Relaxed structures: R-3m Sb(0001) on P63mc AlN(11-20)

5 cells of Sb(0001) on 3 of AlN(11-20), with [10-10] along [1-101]; the film is strained by +3.7% and −4.9% in the plane and +0.6% along its normal. The learned potential PET-MAD placed the film on the substrate, for up to three pairs of terminations. DFT then relaxed up to 6 Å on each side of the interface, with the rest of the substrate held and the rest of the film rigid, and the same atoms of each slab alone.

The interface (Al72N72Sb40), relaxed in r2SCAN+rVV10:
184
Lattice="4.9718 5.3721 0 -9.9436 5.3721 0 0 0 46.08" pbc="T T F"
N -4.349 4.478 6.832
N 0.623 4.478 6.832
N -6.837 6.269 6.831
N -1.865 6.269 6.831
N 3.107 6.269 6.831
N -4.349 9.85 6.832
Al -0.103 0.734 7.002
Al -7.559 4.64 6.999
Al -2.587 4.64 6.999
Al 2.385 4.64 6.999
Al -5.074 6.106 7.002
Al -0.103 6.106 7.002
Al -2.484 1.804 8.315
Al -4.971 3.568 8.313
Al 0.001 3.568 8.313
Al -7.456 7.176 8.315
Al -2.484 7.176 8.315
Al -4.971 8.94 8.313
N 0.591 1.79 8.352
N -1.895 3.582 8.35
N 3.077 3.582 8.35
N -4.381 7.162 8.352
N 0.591 7.162 8.352
N -1.895 8.954 8.35
Al -0.009 0.891 9.926
Al -7.466 4.482 9.925
N -4.394 4.468 9.907
Al -2.494 4.482 9.925
N 0.577 4.468 9.907
Al 2.478 4.482 9.925
N -6.881 6.277 9.907
Al -4.981 6.263 9.926
N -1.909 6.277 9.907
Al -0.009 6.263 9.926
N 3.063 6.277 9.907
N -4.394 9.84 9.907
Al -2.494 1.794 11.462
N 0.582 1.79 11.46
Al -4.98 3.579 11.461
N -1.904 3.582 11.459
Al -0.009 3.579 11.461
N 3.068 3.582 11.459
Al -7.466 7.166 11.462
N -4.39 7.162 11.46
Al -2.494 7.166 11.462
N 0.582 7.162 11.46
Al -4.98 8.951 11.461
N -1.904 8.954 11.459
Al -0.008 0.895 13.008
Al -7.466 4.477 13.008
N -4.392 4.477 13.008
Al -2.494 4.477 13.008
N 0.58 4.477 13.008
Al 2.478 4.477 13.008
N -6.878 6.267 13.008
Al -4.98 6.267 13.008
N -1.906 6.267 13.008
Al -0.008 6.267 13.008
N 3.066 6.267 13.008
N -4.392 9.849 13.008
Al -2.494 1.791 14.559
N 0.58 1.791 14.559
Al -4.98 3.581 14.559
N -1.906 3.581 14.559
Al -0.008 3.581 14.559
N 3.066 3.581 14.559
Al -7.466 7.163 14.559
N -4.392 7.163 14.559
Al -2.494 7.163 14.559
N 0.58 7.163 14.559
Al -4.98 8.954 14.559
N -1.906 8.954 14.559
Al -0.008 0.895 16.11
Al -7.466 4.477 16.11
N -4.392 4.477 16.11
Al -2.494 4.477 16.11
N 0.58 4.477 16.11
Al 2.478 4.477 16.11
N -6.878 6.267 16.11
Al -4.98 6.267 16.11
N -1.906 6.267 16.11
Al -0.008 6.267 16.11
N 3.066 6.267 16.11
N -4.392 9.849 16.11
Al -2.494 1.791 17.661
N 0.58 1.791 17.661
Al -4.98 3.581 17.661
N -1.906 3.581 17.661
Al -0.008 3.581 17.661
N 3.066 3.581 17.661
Al -7.466 7.163 17.661
N -4.392 7.163 17.661
Al -2.494 7.163 17.661
N 0.58 7.163 17.661
Al -4.98 8.954 17.661
N -1.906 8.954 17.661
Al -0.001 0.896 19.214
Al -7.46 4.476 19.215
N -4.39 4.474 19.214
Al -2.494 4.478 19.217
N 0.582 4.476 19.212
Al 2.48 4.478 19.212
N -6.875 6.269 19.211
Al -4.976 6.266 19.216
N -1.906 6.269 19.216
Al -0.01 6.268 19.214
N 3.073 6.269 19.209
N -4.387 9.851 19.21
Al -2.495 1.795 20.747
N 0.594 1.797 20.769
Al -4.973 3.58 20.769
N -1.906 3.587 20.766
Al -0.011 3.583 20.761
N 3.074 3.59 20.755
Al -7.447 7.173 20.761
N -4.388 7.157 20.761
Al -2.49 7.165 20.772
N 0.58 7.15 20.766
Al -4.971 8.949 20.758
N -1.901 8.959 20.76
Al 0.013 0.886 22.305
Al -7.443 4.492 22.34
N -4.361 4.486 22.331
N 0.596 4.463 22.321
Al 2.486 4.467 22.338
N 3.101 6.247 22.299
N -6.863 6.274 22.319
N -1.899 6.266 22.349
N -4.373 9.868 22.312
Al -2.471 4.479 22.366
Al -0.01 6.25 22.351
Al -4.957 6.272 22.358
Al -2.567 1.885 23.674
Al -5.027 3.462 23.743
Al -5.061 8.884 23.749
N -1.826 3.518 23.824
Al -0.02 3.53 23.813
N 3.075 3.576 23.829
N 0.626 7.149 23.821
Al -7.422 7.232 23.811
N -4.362 7.222 23.82
Al -2.558 7.319 23.765
N -1.842 8.986 23.814
N 0.64 1.761 23.9
Sb -0.072 0.518 25.581
Sb -3.446 3.67 26.252
Sb 0.671 4.49 26.312
Sb -6.309 6.449 26.328
Sb -2.284 7.481 26.532
Sb 2.463 6.465 27.306
Sb 1.274 1.978 27.711
Sb -4.699 8.336 27.719
Sb -5.715 4.046 27.988
Sb -1.621 5.104 27.973
Sb -4.118 6.123 30.043
Sb 2.866 3.853 30.148
Sb -8.084 4.933 30.144
Sb -0.069 7.107 30.137
Sb -1.13 2.785 30.162
Sb -0.461 0.339 31.647
Sb -3.444 3.562 31.647
Sb 0.534 4.636 31.647
Sb -6.427 6.785 31.647
Sb -2.449 7.86 31.647
Sb 1.213 2.099 33.922
Sb -5.748 4.247 33.922
Sb -1.77 5.322 33.922
Sb 2.207 6.396 33.922
Sb -4.753 8.545 33.922
Sb -1.129 2.875 35.426
Sb 2.848 3.949 35.426
Sb -8.09 5.023 35.426
Sb -4.112 6.098 35.426
Sb -0.135 7.172 35.426
Sb -0.506 0.501 37.787
Sb -3.49 3.725 37.787
Sb 0.488 4.799 37.787
Sb -6.473 6.948 37.787
Sb -2.495 8.022 37.787
Sb 1.132 2.34 39.302
Sb -5.828 4.489 39.302
Sb -1.851 5.563 39.302
Sb 2.127 6.637 39.302
Sb -4.834 8.786 39.302

The strained slab of R-3m Sb(0001) alone (Sb40), relaxed in r2SCAN+rVV10:
40
Lattice="4.9718 5.3721 0 -9.9436 5.3721 0 0 0 26.88" pbc="T T F"
Sb -3.317 3.352 6.931
Sb 0.661 4.426 6.931
Sb 4.638 5.5 6.93
Sb -6.301 6.575 6.931
Sb -2.323 7.649 6.931
Sb 1.312 1.959 8.453
Sb -5.648 4.108 8.453
Sb -1.67 5.182 8.453
Sb 2.307 6.257 8.453
Sb -4.654 8.405 8.453
Sb -1.05 2.83 10.794
Sb 2.927 3.905 10.794
Sb -8.011 4.979 10.794
Sb -4.033 6.054 10.794
Sb -0.056 7.128 10.794
Sb -0.403 0.371 12.303
Sb -3.386 3.594 12.303
Sb 0.592 4.669 12.303
Sb -6.369 6.818 12.303
Sb -2.392 7.892 12.303
Sb 1.27 2.131 14.578
Sb -5.69 4.28 14.578
Sb -1.713 5.354 14.578
Sb 2.265 6.429 14.578
Sb -4.696 8.577 14.578
Sb -1.071 2.907 16.081
Sb 2.906 3.981 16.081
Sb -8.032 5.056 16.081
Sb -4.054 6.13 16.081
Sb -0.077 7.205 16.081
Sb -0.449 0.534 18.442
Sb -3.432 3.757 18.442
Sb 0.546 4.832 18.442
Sb -6.415 6.98 18.442
Sb -2.437 8.055 18.442
Sb 1.19 2.372 19.958
Sb -5.77 4.521 19.958
Sb -1.793 5.595 19.958
Sb 2.184 6.67 19.958
Sb -4.776 8.819 19.958
